Relaxed structures from a DFT study of Ta(NH2)Cl2 adsorbed on N-terminated ε-TaN(10-11)

They can include metastable forms and reference structures, such as a clean host or a free molecule. Learned potentials proposed many of the starting structures, and made any amorphous part.

A slab (Cl2H2N49Ta49), relaxed in rev-vdW-DF2 with the first 56 atoms held:
102
Lattice="10.7408 0 0 0 10.4199 0 0 0 25" pbc="T T F"
N 3.712 1.023 6
N 9.083 3.628 6
N 3.712 6.233 6
N 9.083 8.838 6
Ta 5.541 0 6.553
Ta 0.17 2.605 6.553
Ta 5.541 5.21 6.553
Ta 0.17 7.815 6.553
Ta 2.224 0 6.961
N 7.594 0.559 6.961
Ta 7.594 2.605 6.961
N 2.224 3.164 6.961
Ta 2.224 5.21 6.961
N 7.594 5.769 6.961
Ta 7.594 7.815 6.961
N 2.224 8.374 6.961
Ta 9.648 0 7.369
Ta 4.277 2.605 7.369
Ta 9.648 5.21 7.369
Ta 4.277 7.815 7.369
N 0.735 1.023 7.922
N 6.106 3.628 7.922
N 0.735 6.233 7.922
N 6.106 8.838 7.922
N 5.292 1.023 8.447
N 10.662 3.628 8.447
N 5.292 6.233 8.447
N 10.662 8.838 8.447
Ta 7.12 0 9
Ta 1.75 2.605 9
Ta 7.12 5.21 9
Ta 1.75 7.815 9
Ta 3.803 0 9.408
N 9.174 0.559 9.408
Ta 9.174 2.605 9.408
N 3.803 3.164 9.408
Ta 3.803 5.21 9.408
N 9.174 5.769 9.408
Ta 9.174 7.815 9.408
N 3.803 8.374 9.408
Ta 0.486 0 9.816
Ta 5.857 2.605 9.816
Ta 0.486 5.21 9.816
Ta 5.857 7.815 9.816
N 2.315 1.023 10.369
N 7.685 3.628 10.369
N 2.315 6.233 10.369
N 7.685 8.838 10.369
N 6.872 1.023 10.894
N 1.501 3.628 10.894
N 6.872 6.233 10.894
N 1.501 8.838 10.894
Ta 8.7 0 11.447
Ta 3.33 2.605 11.447
Ta 8.7 5.21 11.447
Ta 3.33 7.815 11.447
N 5.379 3.153 11.846
Ta 5.398 10.396 11.848
N 0.014 0.557 11.852
Ta 0.026 2.593 11.854
Ta 5.38 5.198 11.855
N 0.009 5.761 11.864
Ta 0.023 7.801 11.857
N 5.387 8.355 11.861
Ta 2.074 0 12.263
Ta 7.432 2.6 12.257
Ta 2.058 5.208 12.299
Ta 7.44 7.819 12.262
N 3.916 1.008 12.786
N 9.269 3.623 12.789
N 3.883 6.23 12.811
N 9.275 8.845 12.782
N 8.421 1.011 13.32
N 3.059 3.594 13.339
N 3.047 8.82 13.322
N 8.403 6.218 13.39
Ta 10.34 0.014 13.931
Ta 4.985 2.587 13.921
Ta 10.276 5.2 13.905
Ta 4.982 7.799 13.93
Ta 6.84 5.165 14.239
Ta 6.886 0.005 14.268
N 1.658 0.562 14.332
Ta 1.555 2.575 14.304
N 7.004 3.149 14.336
Ta 1.509 7.868 14.285
N 6.982 8.414 14.316
N 1.577 5.822 14.444
Ta 3.728 0.026 14.597
Ta 9.088 2.607 14.578
Ta 9.038 7.935 14.622
Ta 3.716 5.14 14.692
N 5.42 6.179 15.127
N 5.38 0.96 15.165
N 0.022 8.822 15.155
N 10.733 3.563 15.283
Ta 1.197 4.793 16.298
Cl 9.602 6.143 16.328
N 3.243 5.173 16.799
H 3.445 6.078 17.242
H 3.699 4.447 17.358
Cl 0.771 4.148 18.511

A slab (Cl2H2N49Ta49), relaxed in rev-vdW-DF2 with the first 56 atoms held:
102
Lattice="10.7408 0 0 0 10.4199 0 0 0 25" pbc="T T F"
N 3.712 1.023 6
N 9.083 3.628 6
N 3.712 6.233 6
N 9.083 8.838 6
Ta 5.541 0 6.553
Ta 0.17 2.605 6.553
Ta 5.541 5.21 6.553
Ta 0.17 7.815 6.553
Ta 2.224 0 6.961
N 7.594 0.559 6.961
Ta 7.594 2.605 6.961
N 2.224 3.164 6.961
Ta 2.224 5.21 6.961
N 7.594 5.769 6.961
Ta 7.594 7.815 6.961
N 2.224 8.374 6.961
Ta 9.648 0 7.369
Ta 4.277 2.605 7.369
Ta 9.648 5.21 7.369
Ta 4.277 7.815 7.369
N 0.735 1.023 7.922
N 6.106 3.628 7.922
N 0.735 6.233 7.922
N 6.106 8.838 7.922
N 5.292 1.023 8.447
N 10.662 3.628 8.447
N 5.292 6.233 8.447
N 10.662 8.838 8.447
Ta 7.12 0 9
Ta 1.75 2.605 9
Ta 7.12 5.21 9
Ta 1.75 7.815 9
Ta 3.803 0 9.408
N 9.174 0.559 9.408
Ta 9.174 2.605 9.408
N 3.803 3.164 9.408
Ta 3.803 5.21 9.408
N 9.174 5.769 9.408
Ta 9.174 7.815 9.408
N 3.803 8.374 9.408
Ta 0.486 0 9.816
Ta 5.857 2.605 9.816
Ta 0.486 5.21 9.816
Ta 5.857 7.815 9.816
N 2.315 1.023 10.369
N 7.685 3.628 10.369
N 2.315 6.233 10.369
N 7.685 8.838 10.369
N 6.872 1.023 10.894
N 1.501 3.628 10.894
N 6.872 6.233 10.894
N 1.501 8.838 10.894
Ta 8.7 0 11.447
Ta 3.33 2.605 11.447
Ta 8.7 5.21 11.447
Ta 3.33 7.815 11.447
N 0.027 0.571 11.843
Ta 5.396 5.183 11.85
N 5.38 8.36 11.844
Ta 5.388 10.403 11.848
Ta 0.022 2.601 11.857
N 5.378 3.146 11.86
N 0.016 5.772 11.852
Ta 0.021 7.816 11.857
Ta 7.43 2.608 12.264
Ta 2.07 5.202 12.269
Ta 7.435 7.807 12.261
Ta 2.079 10.416 12.286
N 3.903 1.016 12.793
N 9.264 3.629 12.8
N 3.911 6.214 12.788
N 9.262 8.845 12.788
N 8.408 1.016 13.338
N 8.424 6.224 13.345
N 3.063 8.79 13.344
N 3.015 3.582 13.357
Ta 10.293 0.053 13.884
Ta 4.978 2.579 13.937
Ta 10.351 5.244 13.929
Ta 4.994 7.798 13.911
Ta 6.864 10.393 14.249
N 1.634 0.552 14.34
N 6.993 3.191 14.316
Ta 6.87 5.202 14.265
N 1.655 5.803 14.326
Ta 1.517 7.813 14.29
N 7.005 8.373 14.334
Ta 1.507 2.623 14.39
Ta 9.08 2.661 14.599
Ta 3.727 5.228 14.594
Ta 9.086 7.889 14.585
Ta 3.727 10.332 14.691
N 5.415 0.957 15.133
N 10.684 3.658 15.143
N 5.379 6.171 15.157
N 0 8.872 15.271
Ta 1.119 10.192 16.291
N 3.241 10.176 16.777
Cl 1.58 2.159 16.991
H 3.542 9.287 17.182
H 3.571 0.525 17.373
Cl 0.445 9.388 18.375

A slab (Cl2H2N49Ta49), relaxed in rev-vdW-DF2 with the first 56 atoms held:
102
Lattice="10.7408 0 0 0 10.4199 0 0 0 25" pbc="T T F"
N 3.712 1.023 6
N 9.083 3.628 6
N 3.712 6.233 6
N 9.083 8.838 6
Ta 5.541 0 6.553
Ta 0.17 2.605 6.553
Ta 5.541 5.21 6.553
Ta 0.17 7.815 6.553
Ta 2.224 0 6.961
N 7.594 0.559 6.961
Ta 7.594 2.605 6.961
N 2.224 3.164 6.961
Ta 2.224 5.21 6.961
N 7.594 5.769 6.961
Ta 7.594 7.815 6.961
N 2.224 8.374 6.961
Ta 9.648 0 7.369
Ta 4.277 2.605 7.369
Ta 9.648 5.21 7.369
Ta 4.277 7.815 7.369
N 0.735 1.023 7.922
N 6.106 3.628 7.922
N 0.735 6.233 7.922
N 6.106 8.838 7.922
N 5.292 1.023 8.447
N 10.662 3.628 8.447
N 5.292 6.233 8.447
N 10.662 8.838 8.447
Ta 7.12 0 9
Ta 1.75 2.605 9
Ta 7.12 5.21 9
Ta 1.75 7.815 9
Ta 3.803 0 9.408
N 9.174 0.559 9.408
Ta 9.174 2.605 9.408
N 3.803 3.164 9.408
Ta 3.803 5.21 9.408
N 9.174 5.769 9.408
Ta 9.174 7.815 9.408
N 3.803 8.374 9.408
Ta 0.486 0 9.816
Ta 5.857 2.605 9.816
Ta 0.486 5.21 9.816
Ta 5.857 7.815 9.816
N 2.315 1.023 10.369
N 7.685 3.628 10.369
N 2.315 6.233 10.369
N 7.685 8.838 10.369
N 6.872 1.023 10.894
N 1.501 3.628 10.894
N 6.872 6.233 10.894
N 1.501 8.838 10.894
Ta 8.7 0 11.447
Ta 3.33 2.605 11.447
Ta 8.7 5.21 11.447
Ta 3.33 7.815 11.447
Ta 0.029 2.579 11.849
N 0.007 5.758 11.848
N 0.016 0.539 11.857
N 5.384 3.161 11.857
Ta 5.397 5.2 11.86
Ta 0.007 7.802 11.856
N 5.379 8.371 11.861
Ta 5.393 10.408 11.857
Ta 2.073 0.006 12.259
Ta 7.443 2.606 12.263
Ta 2.06 5.205 12.257
Ta 7.431 7.811 12.296
N 3.905 1.024 12.789
N 9.286 3.612 12.787
N 3.897 6.232 12.793
N 9.256 8.829 12.814
N 8.427 1.011 13.317
N 3.053 3.617 13.325
N 8.431 6.199 13.341
N 3.027 8.821 13.373
Ta 4.965 2.611 13.938
Ta 10.35 5.188 13.92
Ta 4.907 7.817 13.908
Ta 10.359 10.4 13.928
Ta 1.486 7.764 14.246
Ta 6.89 0.064 14.269
N 1.622 0.593 14.316
Ta 1.516 2.608 14.268
N 7.023 3.169 14.333
Ta 6.918 5.183 14.303
N 1.623 5.745 14.335
N 6.966 8.446 14.427
Ta 3.662 0.08 14.621
Ta 9.099 2.63 14.598
Ta 3.7 5.232 14.586
Ta 9.075 7.756 14.695
N 0.058 8.778 15.114
N 5.387 0.993 15.157
N 0.009 3.561 15.163
N 5.35 6.185 15.295
N 4.537 8.845 15.941
Ta 6.52 7.46 16.253
H 5.087 9.517 16.507
H 3.876 8.369 16.566
Cl 8.759 7.82 17.178
Cl 5.745 7.192 18.466

A slab (Cl2H2N49Ta49), relaxed in rev-vdW-DF2 with the first 56 atoms held:
102
Lattice="10.7408 0 0 0 10.4199 0 0 0 25" pbc="T T F"
N 3.712 1.023 6
N 9.083 3.628 6
N 3.712 6.233 6
N 9.083 8.838 6
Ta 5.541 0 6.553
Ta 0.17 2.605 6.553
Ta 5.541 5.21 6.553
Ta 0.17 7.815 6.553
Ta 2.224 0 6.961
N 7.594 0.559 6.961
Ta 7.594 2.605 6.961
N 2.224 3.164 6.961
Ta 2.224 5.21 6.961
N 7.594 5.769 6.961
Ta 7.594 7.815 6.961
N 2.224 8.374 6.961
Ta 9.648 0 7.369
Ta 4.277 2.605 7.369
Ta 9.648 5.21 7.369
Ta 4.277 7.815 7.369
N 0.735 1.023 7.922
N 6.106 3.628 7.922
N 0.735 6.233 7.922
N 6.106 8.838 7.922
N 5.292 1.023 8.447
N 10.662 3.628 8.447
N 5.292 6.233 8.447
N 10.662 8.838 8.447
Ta 7.12 0 9
Ta 1.75 2.605 9
Ta 7.12 5.21 9
Ta 1.75 7.815 9
Ta 3.803 0 9.408
N 9.174 0.559 9.408
Ta 9.174 2.605 9.408
N 3.803 3.164 9.408
Ta 3.803 5.21 9.408
N 9.174 5.769 9.408
Ta 9.174 7.815 9.408
N 3.803 8.374 9.408
Ta 0.486 0 9.816
Ta 5.857 2.605 9.816
Ta 0.486 5.21 9.816
Ta 5.857 7.815 9.816
N 2.315 1.023 10.369
N 7.685 3.628 10.369
N 2.315 6.233 10.369
N 7.685 8.838 10.369
N 6.872 1.023 10.894
N 1.501 3.628 10.894
N 6.872 6.233 10.894
N 1.501 8.838 10.894
Ta 8.7 0 11.447
Ta 3.33 2.605 11.447
Ta 8.7 5.21 11.447
Ta 3.33 7.815 11.447
N 0.016 0.575 11.815
Ta 5.39 5.199 11.848
Ta 0.016 2.603 11.861
N 5.388 3.157 11.863
N 0.01 5.762 11.864
Ta 0.022 7.803 11.864
N 5.381 8.364 11.855
Ta 5.392 10.405 11.851
Ta 7.444 2.614 12.274
Ta 2.067 5.204 12.262
Ta 7.441 7.813 12.268
Ta 2.065 10.413 12.255
N 3.906 1.018 12.793
N 9.264 3.632 12.819
N 3.899 6.226 12.787
N 9.273 8.84 12.818
N 3.043 3.604 13.333
N 3.036 8.802 13.341
N 8.41 1.003 13.357
N 8.416 6.22 13.368
Ta 10.335 0.013 13.887
Ta 4.982 2.625 13.939
Ta 10.344 5.207 13.943
Ta 4.951 7.828 13.928
N 1.635 0.574 14.279
Ta 1.512 2.588 14.272
N 6.988 3.218 14.301
Ta 6.851 5.217 14.27
N 1.627 5.784 14.315
Ta 1.495 7.789 14.274
N 6.962 8.399 14.289
Ta 6.852 10.403 14.275
Ta 3.713 0.032 14.595
Ta 3.716 5.244 14.594
Ta 9.086 2.59 14.665
Ta 9.02 7.836 14.661
N 5.352 0.974 15.149
N 0.015 3.559 15.154
N 5.361 6.197 15.163
N 0.085 8.812 15.338
Ta 9.898 10.137 16.497
Cl 8.173 1.498 16.836
N 8.611 8.416 16.753
H 7.617 8.506 16.984
H 9.02 7.751 17.423
Cl 0.963 0.655 17.617

A slab (Cl2H2N49Ta49), relaxed in rev-vdW-DF2 with the first 56 atoms held:
102
Lattice="10.7408 0 0 0 10.4199 0 0 0 25" pbc="T T F"
N 3.712 1.023 6
N 9.083 3.628 6
N 3.712 6.233 6
N 9.083 8.838 6
Ta 5.541 0 6.553
Ta 0.17 2.605 6.553
Ta 5.541 5.21 6.553
Ta 0.17 7.815 6.553
Ta 2.224 0 6.961
N 7.594 0.559 6.961
Ta 7.594 2.605 6.961
N 2.224 3.164 6.961
Ta 2.224 5.21 6.961
N 7.594 5.769 6.961
Ta 7.594 7.815 6.961
N 2.224 8.374 6.961
Ta 9.648 0 7.369
Ta 4.277 2.605 7.369
Ta 9.648 5.21 7.369
Ta 4.277 7.815 7.369
N 0.735 1.023 7.922
N 6.106 3.628 7.922
N 0.735 6.233 7.922
N 6.106 8.838 7.922
N 5.292 1.023 8.447
N 10.662 3.628 8.447
N 5.292 6.233 8.447
N 10.662 8.838 8.447
Ta 7.12 0 9
Ta 1.75 2.605 9
Ta 7.12 5.21 9
Ta 1.75 7.815 9
Ta 3.803 0 9.408
N 9.174 0.559 9.408
Ta 9.174 2.605 9.408
N 3.803 3.164 9.408
Ta 3.803 5.21 9.408
N 9.174 5.769 9.408
Ta 9.174 7.815 9.408
N 3.803 8.374 9.408
Ta 0.486 0 9.816
Ta 5.857 2.605 9.816
Ta 0.486 5.21 9.816
Ta 5.857 7.815 9.816
N 2.315 1.023 10.369
N 7.685 3.628 10.369
N 2.315 6.233 10.369
N 7.685 8.838 10.369
N 6.872 1.023 10.894
N 1.501 3.628 10.894
N 6.872 6.233 10.894
N 1.501 8.838 10.894
Ta 8.7 0 11.447
Ta 3.33 2.605 11.447
Ta 8.7 5.21 11.447
Ta 3.33 7.815 11.447
N 5.377 3.154 11.846
Ta 5.383 5.197 11.848
N 0.024 5.773 11.839
Ta 5.396 10.396 11.848
N 0.014 0.558 11.86
Ta 0.031 2.596 11.862
Ta 0.022 7.806 11.858
N 5.383 8.357 11.857
Ta 2.07 0.003 12.27
Ta 7.428 2.597 12.26
Ta 2.078 5.197 12.292
Ta 7.437 7.821 12.263
N 3.912 1.009 12.784
N 9.261 3.627 12.783
N 3.894 6.23 12.805
N 9.273 8.839 12.808
N 8.422 1.011 13.341
N 8.402 6.226 13.332
N 3.049 8.814 13.327
N 3.038 3.579 13.35
Ta 10.358 0.031 13.938
Ta 4.977 2.594 13.924
Ta 10.278 5.263 13.882
Ta 4.997 7.798 13.933
Ta 6.865 5.178 14.247
Ta 6.866 0.003 14.269
N 6.994 3.155 14.331
Ta 1.488 7.86 14.28
N 7.004 8.412 14.315
N 1.67 0.523 14.352
Ta 1.58 2.578 14.395
N 1.603 5.804 14.404
Ta 3.715 0.025 14.597
Ta 9.073 2.659 14.57
Ta 9.092 7.853 14.608
Ta 3.727 5.159 14.697
N 5.438 6.178 15.129
N 5.37 0.967 15.163
N 10.675 3.678 15.248
N 0.002 8.821 15.154
Ta 1.106 4.909 16.25
N 3.196 5.259 16.761
Cl 1.743 2.545 17.027
H 3.447 6.129 17.243
H 3.546 4.474 17.322
Cl 0.387 5.8 18.291
